Relaxed structures from a DFT study of these cases:
- a 2-atom Ru cluster on α-cristobalite SiO2(101) with 4.9 Si-CH3 per nm²
- a single Ru adatom on α-cristobalite SiO2(101) with 4.9 Si-CH3 per nm²
- a 3-atom Ru cluster on α-cristobalite SiO2(101) with 4.9 Si-CH3 per nm²
- a 4-atom Ru cluster on α-cristobalite SiO2(101) with 4.9 Si-CH3 per nm²
- a 5-atom Ru cluster on α-cristobalite SiO2(101) with 4.9 Si-CH3 per nm²
- a 6-atom Ru cluster on α-cristobalite SiO2(101) with 4.9 Si-CH3 per nm²

They can include metastable forms and reference structures, such as a clean host or a free molecule. Learned potentials proposed many of the starting structures, and made any amorphous part.

A slab (C8H32O56Ru5Si32), relaxed in r2SCAN+rVV10 with the first 40 atoms held:
133
Lattice="12.8567 0 0 -2.0524 12.6918 0 0 0 27.8" pbc="T T F"
H 7.08 2.814 2
H 3.353 5.987 2
H -0.375 9.16 2
H 8.755 12.333 2
H 1.73 0.184 2.474
H 10.859 3.357 2.474
H 7.132 6.53 2.474
H 3.405 9.703 2.474
O 5.86 1.102 3.332
O 2.133 4.275 3.332
O 11.262 7.448 3.332
O 7.535 10.621 3.332
Si 6.589 2.542 3.355
Si 2.862 5.715 3.355
Si -0.866 8.888 3.355
Si 8.264 12.061 3.355
Si 2.254 0.294 3.843
O 9.266 0.518 3.774
Si 11.383 3.467 3.843
O 5.539 3.691 3.774
Si 7.656 6.64 3.843
O 1.812 6.864 3.774
Si 3.929 9.813 3.843
O 10.942 10.037 3.774
O 0 2.816 3.898
O 9.129 5.989 3.898
O 5.402 9.162 3.898
O 1.675 12.335 3.898
Si 5.232 0.017 4.345
O 2.383 1.84 4.29
Si 1.505 3.19 4.345
O 11.512 5.013 4.29
Si 10.634 6.363 4.345
O 7.785 8.186 4.29
Si 6.907 9.536 4.345
O 4.058 11.359 4.29
O 7.806 2.577 4.414
O 4.078 5.75 4.414
O 0.351 8.923 4.414
O 9.48 12.096 4.414
Si 9.102 1.718 4.844
Si 1.647 8.067 4.84
Si 10.777 11.238 4.843
O 10.409 2.668 4.864
Si 5.374 4.891 4.85
O 6.679 5.844 4.864
O 2.953 9.019 4.862
O -0.775 12.192 4.863
O 5.277 0.642 5.831
O 1.524 3.796 5.842
O 10.7 7.051 5.809
O 6.954 10.132 5.845
O 8.887 1.135 6.337
O 1.439 7.471 6.321
O 10.562 10.657 6.329
O 5.182 4.309 6.35
O 9.4 5.332 7.212
Si 4.706 0.388 7.313
Si 10.145 6.765 7.293
Si 6.415 9.926 7.348
Si 1.003 3.581 7.351
O 5.603 8.537 7.447
O 1.864 11.679 7.352
O 0.248 2.161 7.473
O 3.703 1.595 7.694
O 5.449 11.17 7.701
Si 9.532 1.346 7.801
Si 5.839 4.498 7.816
O -0.008 4.767 7.751
Si 2.072 7.661 7.793
O 9.098 7.904 7.757
Si -1.66 10.818 7.804
O 10.971 0.626 7.88
O 7.316 3.859 7.866
O 3.528 6.967 7.862
O -0.2 10.132 7.851
O 9.726 2.905 8.163
O 5.941 6.048 8.237
O 2.242 9.222 8.183
O -1.515 12.371 8.236
Si 8.835 4.257 8.285
O 5.905 0.4 8.394
Si 12.466 1.005 8.417
O 2.263 3.663 8.373
O 11.336 6.775 8.389
Si 5.005 7.371 8.406
O 7.623 9.949 8.421
Si 1.293 10.532 8.35
Si 3.522 2.749 8.813
O 1.082 6.951 8.849
Si 5.193 12.297 8.836
O 8.504 0.673 8.886
O 4.886 3.679 8.879
Si -0.196 5.951 8.851
Si 8.933 9.09 8.862
O 10.229 10.066 8.851
C 9.013 4.981 9.981
H 9.658 5.859 10.02
C 1.258 11.074 10.113
C 12.359 1.508 10.188
C 4.937 7.857 10.182
H 11.478 2.137 10.347
H 7.991 5.283 10.33
H 0.384 11.703 10.292
H 2.498 1.265 10.436
H 4.059 8.477 10.376
H 2.142 11.641 10.407
C 3.257 2.05 10.493
H 0.376 2.06 10.536
H 5.818 8.415 10.5
H 4.263 10.819 10.537
C 5.07 11.555 10.514
H 9.515 4.176 10.594
H 11.755 4.499 10.639
C -0.358 5.292 10.56
C 8.738 8.469 10.583
H 7.964 7.706 10.673
H 12.242 0.625 10.821
H 4.866 6.961 10.804
H 1.178 10.204 10.769
H 6.002 11.043 10.764
H 4.157 1.572 10.926
Ru 5.95 3.023 10.932
H 0.604 4.883 10.879
H 9.677 8.044 10.942
Ru 7.78 1.631 11.023
H 2.911 2.803 11.202
H 8.478 9.297 11.246
H -0.629 6.083 11.263
H 4.851 12.279 11.326
Ru 8.043 3.946 11.856
Ru 6.052 3.268 13.165
Ru 7.849 1.937 13.266

A slab (C8H32O56Ru5Si32), relaxed in r2SCAN+rVV10 with the first 40 atoms held:
133
Lattice="12.8567 0 0 -2.0524 12.6918 0 0 0 27.8" pbc="T T F"
H 7.08 2.814 2
H 3.353 5.987 2
H -0.375 9.16 2
H 8.755 12.333 2
H 1.73 0.184 2.474
H 10.859 3.357 2.474
H 7.132 6.53 2.474
H 3.405 9.703 2.474
O 5.86 1.102 3.332
O 2.133 4.275 3.332
O 11.262 7.448 3.332
O 7.535 10.621 3.332
Si 6.589 2.542 3.355
Si 2.862 5.715 3.355
Si -0.866 8.888 3.355
Si 8.264 12.061 3.355
Si 2.254 0.294 3.843
O 9.266 0.518 3.774
Si 11.383 3.467 3.843
O 5.539 3.691 3.774
Si 7.656 6.64 3.843
O 1.812 6.864 3.774
Si 3.929 9.813 3.843
O 10.942 10.037 3.774
O 0 2.816 3.898
O 9.129 5.989 3.898
O 5.402 9.162 3.898
O 1.675 12.335 3.898
Si 5.232 0.017 4.345
O 2.383 1.84 4.29
Si 1.505 3.19 4.345
O 11.512 5.013 4.29
Si 10.634 6.363 4.345
O 7.785 8.186 4.29
Si 6.907 9.536 4.345
O 4.058 11.359 4.29
O 7.806 2.577 4.414
O 4.078 5.75 4.414
O 0.351 8.923 4.414
O 9.48 12.096 4.414
Si 9.103 1.719 4.839
Si 5.376 4.891 4.849
Si 1.647 8.067 4.838
Si 10.777 11.239 4.84
O 10.408 2.672 4.865
O 6.68 5.846 4.865
O 2.953 9.017 4.864
O -0.774 12.192 4.864
O 5.294 0.628 5.838
O 1.537 3.808 5.84
O 10.684 6.992 5.838
O 6.933 10.158 5.842
O 8.888 1.117 6.317
O 5.192 4.292 6.341
O 1.419 7.469 6.314
O 10.562 10.638 6.317
Si 4.748 0.351 7.327
Si 0.989 3.532 7.33
O 9.395 5.28 7.311
Si 10.151 6.711 7.334
Si 6.417 9.892 7.35
O 0.244 2.103 7.356
O 5.664 8.463 7.368
O 1.947 11.619 7.367
O 3.693 1.521 7.696
O 11.001 0.572 7.818
Si 9.544 1.264 7.782
Si 5.827 4.46 7.819
O -0.032 4.695 7.77
O 3.538 6.937 7.786
Si 2.074 7.619 7.779
O 9.111 7.858 7.784
O -0.172 10.107 7.802
Si -1.637 10.787 7.782
O 5.386 11.049 7.809
O 7.291 3.79 7.897
O 9.716 2.821 8.196
O 5.941 6.011 8.238
O 2.245 9.165 8.22
O -1.481 12.34 8.215
Si 12.489 0.969 8.344
Si 8.813 4.161 8.324
Si 5.011 7.34 8.333
Si 1.312 10.491 8.346
O 5.946 0.411 8.411
O 2.211 3.557 8.397
O 11.347 6.717 8.425
O 7.639 9.911 8.409
O 8.569 0.542 8.839
Si 3.505 2.681 8.804
O 4.832 3.655 8.84
O 1.11 6.872 8.83
O 10.257 10.035 8.831
Si -0.179 5.889 8.868
Si 8.954 9.067 8.865
Si 5.214 12.267 8.878
C 12.407 1.539 10.096
C 8.878 4.791 10.066
H 8.108 5.59 10.136
C 4.893 7.943 10.081
C 1.208 11.046 10.1
H 11.557 2.213 10.222
H 4.688 9.012 10.156
H 0.385 11.754 10.215
H 9.838 5.236 10.33
H 0.445 2.075 10.416
C 3.401 2.006 10.515
H 2.119 11.532 10.451
C -0.29 5.259 10.592
H 4.043 7.411 10.558
H 5.846 7.782 10.629
C 8.8 8.47 10.597
C 5.032 11.708 10.62
H 2.543 1.344 10.662
H 4.294 1.402 10.746
H 8.68 3.926 10.735
H 11.85 4.447 10.713
H 12.259 0.689 10.766
H 7.982 7.766 10.759
H 1.007 10.192 10.751
H 4.188 11.035 10.772
H 0.694 4.888 10.895
H 9.726 7.973 10.896
H 5.939 11.197 10.951
Ru 4.97 3.748 11.178
H -0.562 6.061 11.282
H 8.65 9.315 11.273
H 4.886 12.58 11.265
H 3.252 2.757 11.357
Ru 7.095 4.821 11.799
Ru 5.223 6.121 11.826
Ru 6.152 3.484 13.348
Ru 4.319 4.766 13.373

A slab (C8H32O56Ru5Si32), relaxed in r2SCAN+rVV10 with the first 40 atoms held:
133
Lattice="12.8567 0 0 -2.0524 12.6918 0 0 0 27.8" pbc="T T F"
H 7.08 2.814 2
H 3.353 5.987 2
H -0.375 9.16 2
H 8.755 12.333 2
H 1.73 0.184 2.474
H 10.859 3.357 2.474
H 7.132 6.53 2.474
H 3.405 9.703 2.474
O 5.86 1.102 3.332
O 2.133 4.275 3.332
O 11.262 7.448 3.332
O 7.535 10.621 3.332
Si 6.589 2.542 3.355
Si 2.862 5.715 3.355
Si -0.866 8.888 3.355
Si 8.264 12.061 3.355
Si 2.254 0.294 3.843
O 9.266 0.518 3.774
Si 11.383 3.467 3.843
O 5.539 3.691 3.774
Si 7.656 6.64 3.843
O 1.812 6.864 3.774
Si 3.929 9.813 3.843
O 10.942 10.037 3.774
O 0 2.816 3.898
O 9.129 5.989 3.898
O 5.402 9.162 3.898
O 1.675 12.335 3.898
Si 5.232 0.017 4.345
O 2.383 1.84 4.29
Si 1.505 3.19 4.345
O 11.512 5.013 4.29
Si 10.634 6.363 4.345
O 7.785 8.186 4.29
Si 6.907 9.536 4.345
O 4.058 11.359 4.29
O 7.806 2.577 4.414
O 4.078 5.75 4.414
O 0.351 8.923 4.414
O 9.48 12.096 4.414
Si 9.103 1.72 4.842
Si 5.375 4.892 4.837
Si 1.648 8.063 4.85
Si 10.775 11.24 4.836
O 10.408 2.673 4.863
O 6.679 5.845 4.864
O 2.952 9.017 4.865
O -0.775 12.189 4.864
O 5.261 0.635 5.843
O 1.569 3.797 5.839
O 10.667 6.984 5.837
O 6.968 10.178 5.831
O 8.894 1.13 6.325
O 5.159 4.284 6.311
O 1.468 7.47 6.349
O 10.537 10.642 6.31
Si 1.044 3.556 7.341
Si 10.15 6.733 7.341
O 5.688 8.468 7.3
Si 6.435 9.901 7.327
Si 4.753 0.392 7.355
O 0.271 2.147 7.417
O 9.427 5.296 7.417
O 1.934 11.663 7.406
O 0.018 4.753 7.702
O 11.02 0.604 7.805
Si 9.552 1.276 7.791
O 3.73 1.562 7.796
O 7.301 3.764 7.777
Si 5.839 4.447 7.764
Si 2.124 7.65 7.816
O 9.12 7.893 7.772
O -0.186 10.119 7.752
Si -1.647 10.807 7.764
O 5.392 11.049 7.769
O 3.586 6.982 7.88
O 9.708 2.827 8.235
O 6.014 6.007 8.156
O 2.219 9.203 8.234
O -1.467 12.358 8.187
Si 5.113 7.344 8.312
Si 1.273 10.522 8.338
O 5.981 0.416 8.405
Si 12.502 0.983 8.357
O 2.253 3.617 8.413
Si 8.77 4.15 8.36
O 11.398 6.805 8.376
O 7.633 9.914 8.418
O 8.594 0.517 8.841
O 4.878 3.731 8.84
Si -0.196 5.899 8.819
O 10.254 10.074 8.834
Si 3.57 2.771 8.874
O 1.147 6.864 8.882
Si 8.963 9.089 8.865
Si 5.233 12.247 8.862
C 12.401 1.477 10.131
C 8.616 4.69 10.117
C 5.196 7.95 10.053
H 4.369 8.705 10.129
C 1.071 11.06 10.096
H 7.765 5.368 10.215
H 0.687 12.076 10.19
H 11.573 2.172 10.28
H 6.159 8.399 10.296
H 0.453 1.958 10.493
H 11.574 4.496 10.476
C -0.436 5.187 10.496
H 9.499 5.209 10.492
H 0.303 10.39 10.54
C 3.395 2.183 10.608
C 8.846 8.453 10.588
C 5.049 11.62 10.58
H 12.212 0.596 10.749
H 4.979 7.072 10.706
H 8.152 7.619 10.691
H 4.211 10.927 10.707
H 2.031 10.988 10.654
H 2.535 1.529 10.753
H 8.428 3.829 10.761
H 0.443 4.621 10.815
H 4.292 1.638 10.91
H 9.834 8.106 10.901
H 5.962 11.102 10.882
Ru 1.67 7.269 11.102
H 3.285 3.041 11.277
H -0.64 5.946 11.262
H 8.541 9.242 11.278
H 4.898 12.449 11.276
Ru 3.76 8.22 12.02
Ru 1.58 9.364 12.017
Ru 2.406 6.485 13.082
Ru 2.272 8.545 13.982

A slab (C8H32O56Ru5Si32, net moment 2 μB), relaxed in r2SCAN+rVV10 with the first 40 atoms held:
133
Lattice="12.8567 0 0 -2.0524 12.6918 0 0 0 27.8" pbc="T T F"
H 7.08 2.814 2
H 3.353 5.987 2
H -0.375 9.16 2
H 8.755 12.333 2
H 1.73 0.184 2.474
H 10.859 3.357 2.474
H 7.132 6.53 2.474
H 3.405 9.703 2.474
O 5.86 1.102 3.332
O 2.133 4.275 3.332
O 11.262 7.448 3.332
O 7.535 10.621 3.332
Si 6.589 2.542 3.355
Si 2.862 5.715 3.355
Si -0.866 8.888 3.355
Si 8.264 12.061 3.355
Si 2.254 0.294 3.843
O 9.266 0.518 3.774
Si 11.383 3.467 3.843
O 5.539 3.691 3.774
Si 7.656 6.64 3.843
O 1.812 6.864 3.774
Si 3.929 9.813 3.843
O 10.942 10.037 3.774
O 0 2.816 3.898
O 9.129 5.989 3.898
O 5.402 9.162 3.898
O 1.675 12.335 3.898
Si 5.232 0.017 4.345
O 2.383 1.84 4.29
Si 1.505 3.19 4.345
O 11.512 5.013 4.29
Si 10.634 6.363 4.345
O 7.785 8.186 4.29
Si 6.907 9.536 4.345
O 4.058 11.359 4.29
O 7.806 2.577 4.414
O 4.078 5.75 4.414
O 0.351 8.923 4.414
O 9.48 12.096 4.414
Si 9.102 1.719 4.843
Si 1.648 8.066 4.842
Si 10.777 11.238 4.844
O 10.409 2.67 4.866
Si 5.375 4.891 4.851
O 6.68 5.845 4.866
O 2.954 9.019 4.864
O -0.775 12.193 4.865
O 5.275 0.646 5.831
O 1.526 3.801 5.841
O 10.701 7.044 5.812
O 6.95 10.137 5.845
O 8.889 1.125 6.33
O 1.439 7.467 6.321
O 10.56 10.652 6.328
O 5.182 4.306 6.35
O 9.41 5.312 7.213
Si 4.71 0.363 7.311
Si 1.005 3.56 7.347
Si 10.152 6.748 7.297
O 1.885 11.644 7.327
O 0.259 2.133 7.438
O 5.633 8.496 7.423
Si 6.422 9.901 7.35
O 3.691 1.55 7.717
O 5.434 11.12 7.737
Si 9.54 1.326 7.793
Si 5.841 4.478 7.818
O -0.014 4.732 7.768
O 3.536 6.955 7.849
Si 2.077 7.641 7.794
O 9.101 7.88 7.765
O -0.194 10.117 7.837
Si -1.656 10.802 7.803
O 10.981 0.609 7.868
O 7.319 3.841 7.857
O 9.73 2.884 8.163
O 2.239 9.199 8.2
O -1.51 12.354 8.241
Si 8.838 4.235 8.282
O 5.938 6.021 8.265
Si 1.298 10.517 8.341
O 5.912 0.376 8.389
Si 12.476 0.993 8.404
O 2.263 3.634 8.371
O 11.345 6.755 8.39
Si 5.012 7.356 8.401
O 7.634 9.931 8.418
Si 3.522 2.723 8.819
O 1.095 6.915 8.845
O 10.239 10.043 8.849
Si 5.198 12.278 8.845
O 8.516 0.643 8.871
O 4.891 3.645 8.869
Si -0.191 5.927 8.859
Si 8.941 9.071 8.866
C 9.005 4.944 9.986
H 9.661 5.814 10.044
C 1.25 11.094 10.09
C 12.381 1.53 10.164
C 4.932 7.89 10.161
H 0.4 11.764 10.234
H 11.479 2.126 10.33
H 7.987 5.261 10.33
H 4.08 8.556 10.315
H 2.151 11.631 10.393
H 2.506 1.29 10.509
H 0.38 2.131 10.476
C 3.273 2.069 10.519
H 5.831 8.419 10.48
H 9.497 4.126 10.596
C -0.356 5.29 10.576
C 8.746 8.453 10.587
H 4.256 10.907 10.643
C 5.093 11.604 10.553
H 11.751 4.506 10.672
H 7.969 7.693 10.681
H 12.318 0.663 10.827
H 4.807 7.022 10.813
H 1.118 10.245 10.764
H 6.011 11.064 10.796
Ru 5.902 2.944 10.939
H 0.603 4.878 10.899
H 9.684 8.022 10.944
H 4.166 1.58 10.966
Ru 7.724 1.556 11.023
H 2.949 2.849 11.212
H -0.615 6.095 11.267
H 8.494 9.28 11.255
H 4.916 12.347 11.379
Ru 8.009 3.889 11.817
Ru 6.033 3.221 13.186
Ru 7.832 1.895 13.286

A slab (C8H32O56Ru5Si32, net moment 2 μB), relaxed in r2SCAN+rVV10 with the first 40 atoms held:
133
Lattice="12.8567 0 0 -2.0524 12.6918 0 0 0 27.8" pbc="T T F"
H 7.08 2.814 2
H 3.353 5.987 2
H -0.375 9.16 2
H 8.755 12.333 2
H 1.73 0.184 2.474
H 10.859 3.357 2.474
H 7.132 6.53 2.474
H 3.405 9.703 2.474
O 5.86 1.102 3.332
O 2.133 4.275 3.332
O 11.262 7.448 3.332
O 7.535 10.621 3.332
Si 6.589 2.542 3.355
Si 2.862 5.715 3.355
Si -0.866 8.888 3.355
Si 8.264 12.061 3.355
Si 2.254 0.294 3.843
O 9.266 0.518 3.774
Si 11.383 3.467 3.843
O 5.539 3.691 3.774
Si 7.656 6.64 3.843
O 1.812 6.864 3.774
Si 3.929 9.813 3.843
O 10.942 10.037 3.774
O 0 2.816 3.898
O 9.129 5.989 3.898
O 5.402 9.162 3.898
O 1.675 12.335 3.898
Si 5.232 0.017 4.345
O 2.383 1.84 4.29
Si 1.505 3.19 4.345
O 11.512 5.013 4.29
Si 10.634 6.363 4.345
O 7.785 8.186 4.29
Si 6.907 9.536 4.345
O 4.058 11.359 4.29
O 7.806 2.577 4.414
O 4.078 5.75 4.414
O 0.351 8.923 4.414
O 9.48 12.096 4.414
Si 9.102 1.718 4.844
Si 1.648 8.066 4.842
Si 10.778 11.238 4.844
O 10.409 2.669 4.866
Si 5.375 4.892 4.851
O 6.68 5.845 4.866
O 2.954 9.019 4.864
O -0.775 12.193 4.865
O 5.276 0.645 5.831
O 1.525 3.799 5.841
O 10.701 7.045 5.812
O 6.949 10.138 5.845
O 8.888 1.127 6.332
O 1.44 7.467 6.321
O 10.562 10.652 6.329
O 5.182 4.308 6.351
O 9.404 5.32 7.217
Si 4.707 0.374 7.311
Si 1.003 3.57 7.349
Si 10.148 6.755 7.297
Si 6.417 9.91 7.349
O 1.872 11.66 7.337
O 5.622 8.508 7.426
O 0.254 2.145 7.452
O 3.695 1.57 7.705
O 5.433 11.133 7.73
Si 9.537 1.331 7.795
Si 5.84 4.486 7.818
O -0.012 4.749 7.761
Si 2.075 7.65 7.794
O 9.1 7.891 7.76
O -0.197 10.121 7.846
Si -1.657 10.808 7.805
O 10.978 0.615 7.871
O 7.317 3.847 7.862
O 3.532 6.959 7.857
O 9.728 2.889 8.162
O 2.242 9.21 8.19
O -1.511 12.362 8.237
Si 8.836 4.241 8.285
O 5.939 6.032 8.257
Si 1.296 10.523 8.345
O 5.907 0.385 8.391
Si 12.472 0.997 8.409
O 2.261 3.646 8.373
O 11.339 6.763 8.393
Si 5.01 7.364 8.403
O 7.627 9.937 8.419
Si 3.52 2.733 8.816
O 1.088 6.933 8.847
Si 5.194 12.286 8.844
O 8.511 0.651 8.874
O 4.886 3.659 8.872
Si -0.194 5.938 8.857
Si 8.936 9.079 8.864
O 10.232 10.054 8.851
C 9.007 4.947 9.99
H 9.66 5.819 10.047
C 1.26 11.083 10.102
C 12.373 1.52 10.173
C 4.94 7.89 10.166
H 11.486 2.139 10.335
H 7.986 5.261 10.337
H 4.068 8.524 10.338
H 0.374 11.696 10.281
H 2.134 11.673 10.384
H 2.523 1.256 10.468
H 0.385 2.09 10.504
C 3.266 2.057 10.507
H 5.824 8.449 10.472
C 5.083 11.601 10.548
H 9.501 4.13 10.599
C -0.355 5.292 10.571
C 8.74 8.455 10.583
H 4.251 10.898 10.624
H 11.759 4.5 10.66
H 7.968 7.69 10.671
H 12.274 0.647 10.824
H 4.856 7.015 10.816
H 1.203 10.221 10.771
H 6.003 11.066 10.795
Ru 5.906 2.961 10.927
H 0.607 4.887 10.894
H 9.68 8.03 10.943
H 4.166 1.59 10.963
Ru 7.721 1.57 11.035
H 2.908 2.817 11.204
H -0.624 6.089 11.267
H 8.478 9.279 11.252
H 4.896 12.339 11.371
Ru 8.009 3.903 11.82
Ru 6.017 3.249 13.174
Ru 7.808 1.916 13.298

A slab (C8H32O56Ru5Si32), relaxed in PBEsol with the first 40 atoms held:
133
Lattice="12.8567 0 0 -2.0524 12.6918 0 0 0 27.8" pbc="T T F"
H 7.08 2.814 2
H 3.353 5.987 2
H -0.375 9.16 2
H 8.755 12.333 2
H 1.73 0.184 2.474
H 10.859 3.357 2.474
H 7.132 6.53 2.474
H 3.405 9.703 2.474
O 5.86 1.102 3.332
O 2.133 4.275 3.332
O 11.262 7.448 3.332
O 7.535 10.621 3.332
Si 6.589 2.542 3.355
Si 2.862 5.715 3.355
Si -0.866 8.888 3.355
Si 8.264 12.061 3.355
Si 2.254 0.294 3.843
O 9.266 0.518 3.774
Si 11.383 3.467 3.843
O 5.539 3.691 3.774
Si 7.656 6.64 3.843
O 1.812 6.864 3.774
Si 3.929 9.813 3.843
O 10.942 10.037 3.774
O 0 2.816 3.898
O 9.129 5.989 3.898
O 5.402 9.162 3.898
O 1.675 12.335 3.898
Si 5.232 0.017 4.345
O 2.383 1.84 4.29
Si 1.505 3.19 4.345
O 11.512 5.013 4.29
Si 10.634 6.363 4.345
O 7.785 8.186 4.29
Si 6.907 9.536 4.345
O 4.058 11.359 4.29
O 7.806 2.577 4.414
O 4.078 5.75 4.414
O 0.351 8.923 4.414
O 9.48 12.096 4.414
Si 9.106 1.717 4.856
O 10.415 2.671 4.882
Si 5.378 4.891 4.861
O 6.686 5.846 4.883
Si 1.651 8.066 4.854
O 2.96 9.021 4.881
Si 10.78 11.237 4.856
O -0.769 12.194 4.881
O 5.269 0.641 5.842
O 10.706 7.027 5.829
O 1.53 3.788 5.857
O 6.945 10.136 5.857
O 1.443 7.473 6.345
O 10.559 10.652 6.348
O 8.896 1.123 6.352
O 5.175 4.315 6.37
Si 4.705 0.362 7.331
O 9.398 5.318 7.273
Si 10.156 6.748 7.327
Si 1.014 3.56 7.376
O 5.618 8.508 7.45
Si 6.42 9.912 7.375
O 1.863 11.646 7.355
O 0.25 2.138 7.482
O 3.69 1.56 7.74
Si 9.546 1.332 7.824
Si 5.848 4.491 7.839
O -0.004 4.747 7.787
Si 2.08 7.651 7.828
O 9.109 7.903 7.77
Si -1.653 10.805 7.83
O 5.438 11.138 7.773
O 10.984 0.597 7.915
O 7.319 3.826 7.868
O 3.538 6.946 7.894
O -0.197 10.095 7.871
O 9.751 2.892 8.194
O 2.256 9.21 8.245
Si 8.829 4.231 8.342
O 5.96 6.037 8.296
O -1.486 12.358 8.273
O 5.904 0.379 8.417
O 2.266 3.635 8.419
O 11.343 6.766 8.436
Si 5.016 7.367 8.445
Si 1.292 10.52 8.388
Si 12.481 0.99 8.455
O 7.632 9.939 8.455
O 8.517 0.662 8.918
Si 3.535 2.719 8.865
O 4.895 3.668 8.908
Si -0.188 5.929 8.899
O 1.096 6.932 8.893
Si 8.944 9.074 8.898
O 10.238 10.063 8.896
Si 5.192 12.29 8.901
C 8.959 4.866 10.08
C 1.24 11.091 10.143
C 12.407 1.491 10.229
H 9.613 5.749 10.192
C 4.953 7.896 10.21
H 0.361 11.737 10.295
H 11.566 2.183 10.402
H 7.892 5.159 10.406
H 4.123 8.603 10.365
H 2.135 11.66 10.437
H 5.885 8.388 10.528
H 2.669 1.199 10.578
H 0.474 1.981 10.57
C 3.329 2.083 10.584
H 9.466 3.983 10.642
C -0.354 5.293 10.62
C 8.758 8.437 10.618
C 5.083 11.65 10.625
H 11.717 4.531 10.72
H 7.977 7.668 10.706
H 4.195 11.009 10.746
H 1.14 10.227 10.818
H 12.236 0.605 10.861
Ru 5.854 2.901 10.908
H 0.6 4.844 10.937
H 4.793 7.022 10.861
H 5.975 11.049 10.864
Ru 7.656 1.466 11.009
H 9.709 8 10.961
H 4.265 1.694 11.118
H 2.876 2.839 11.244
H -0.583 6.115 11.316
H 8.51 9.264 11.302
H 4.945 12.41 11.494
Ru 7.977 3.803 11.781
Ru 6.023 3.2 13.15
Ru 7.761 1.846 13.263

A slab (C8H32O56Ru5Si32), relaxed in rev-vdW-DF2 with the first 40 atoms held:
133
Lattice="12.8567 0 0 -2.0524 12.6918 0 0 0 27.8" pbc="T T F"
H 7.08 2.814 2
H 3.353 5.987 2
H -0.375 9.16 2
H 8.755 12.333 2
H 1.73 0.184 2.474
H 10.859 3.357 2.474
H 7.132 6.53 2.474
H 3.405 9.703 2.474
O 5.86 1.102 3.332
O 2.133 4.275 3.332
O 11.262 7.448 3.332
O 7.535 10.621 3.332
Si 6.589 2.542 3.355
Si 2.862 5.715 3.355
Si -0.866 8.888 3.355
Si 8.264 12.061 3.355
Si 2.254 0.294 3.843
O 9.266 0.518 3.774
Si 11.383 3.467 3.843
O 5.539 3.691 3.774
Si 7.656 6.64 3.843
O 1.812 6.864 3.774
Si 3.929 9.813 3.843
O 10.942 10.037 3.774
O 0 2.816 3.898
O 9.129 5.989 3.898
O 5.402 9.162 3.898
O 1.675 12.335 3.898
Si 5.232 0.017 4.345
O 2.383 1.84 4.29
Si 1.505 3.19 4.345
O 11.512 5.013 4.29
Si 10.634 6.363 4.345
O 7.785 8.186 4.29
Si 6.907 9.536 4.345
O 4.058 11.359 4.29
O 7.806 2.577 4.414
O 4.078 5.75 4.414
O 0.351 8.923 4.414
O 9.48 12.096 4.414
Si 9.103 1.715 4.862
O 10.417 2.669 4.892
Si 5.376 4.887 4.87
O 6.687 5.846 4.893
Si 1.649 8.063 4.859
O 2.962 9.02 4.891
Si 10.779 11.234 4.862
O -0.767 12.194 4.892
O 5.278 0.649 5.844
O 10.702 7.049 5.825
O 1.526 3.805 5.853
O 6.953 10.143 5.857
O 1.428 7.452 6.344
O 8.875 1.112 6.356
O 5.174 4.293 6.377
O 10.55 10.636 6.352
O 9.401 5.311 7.24
Si 4.702 0.374 7.333
Si 10.141 6.758 7.319
Si 0.995 3.572 7.367
O 5.621 8.5 7.45
Si 6.41 9.916 7.369
O 1.871 11.647 7.36
O 0.25 2.134 7.472
O 3.67 1.569 7.725
O 5.407 11.14 7.741
Si 9.544 1.313 7.823
Si 5.85 4.466 7.85
O -0.041 4.749 7.778
Si 2.085 7.629 7.821
O 9.076 7.896 7.778
Si -1.648 10.788 7.832
O 10.984 0.569 7.888
O 7.326 3.797 7.885
O 3.542 6.913 7.87
O -0.189 10.075 7.862
O 9.764 2.877 8.194
O 2.277 9.195 8.225
Si 8.845 4.225 8.325
O 5.978 6.019 8.291
O -1.473 12.349 8.269
O 5.894 0.403 8.438
Si 12.479 0.977 8.441
O 2.25 3.665 8.412
O 11.328 6.783 8.437
Si 5.019 7.344 8.435
Si 1.304 10.503 8.38
O 7.616 9.961 8.461
O 8.519 0.643 8.926
Si 3.506 2.727 8.86
O 4.888 3.652 8.925
Si -0.204 5.934 8.898
O 1.096 6.924 8.896
Si 8.925 9.08 8.905
O 10.238 10.051 8.902
Si 5.182 12.28 8.889
C 9.009 4.924 10.041
H 9.66 5.807 10.097
C 12.357 1.479 10.219
C 4.919 7.851 10.212
C 1.244 11.048 10.151
H 0.359 11.679 10.32
H 11.487 2.136 10.374
H 7.973 5.228 10.392
H 4.065 8.526 10.371
H 2.522 1.218 10.523
H 2.13 11.62 10.46
H 0.393 2.005 10.584
C 3.241 2.05 10.559
H 9.515 4.093 10.642
C -0.356 5.283 10.621
H 5.826 8.362 10.559
C 8.73 8.452 10.634
C 5.077 11.569 10.592
H 11.75 4.488 10.718
H 7.959 7.675 10.723
H 4.227 10.875 10.677
H 12.207 0.586 10.846
H 4.774 6.958 10.842
H 1.156 10.168 10.806
H 5.998 11.011 10.822
H 0.616 4.874 10.936
H 4.165 1.629 11.033
Ru 5.941 2.976 10.97
H 9.681 8.033 10.995
Ru 7.753 1.555 11.084
H 2.843 2.816 11.241
H -0.621 6.09 11.322
H 8.459 9.283 11.304
H 4.916 12.321 11.422
Ru 8.047 3.895 11.9
Ru 6.059 3.259 13.228
Ru 7.828 1.899 13.35
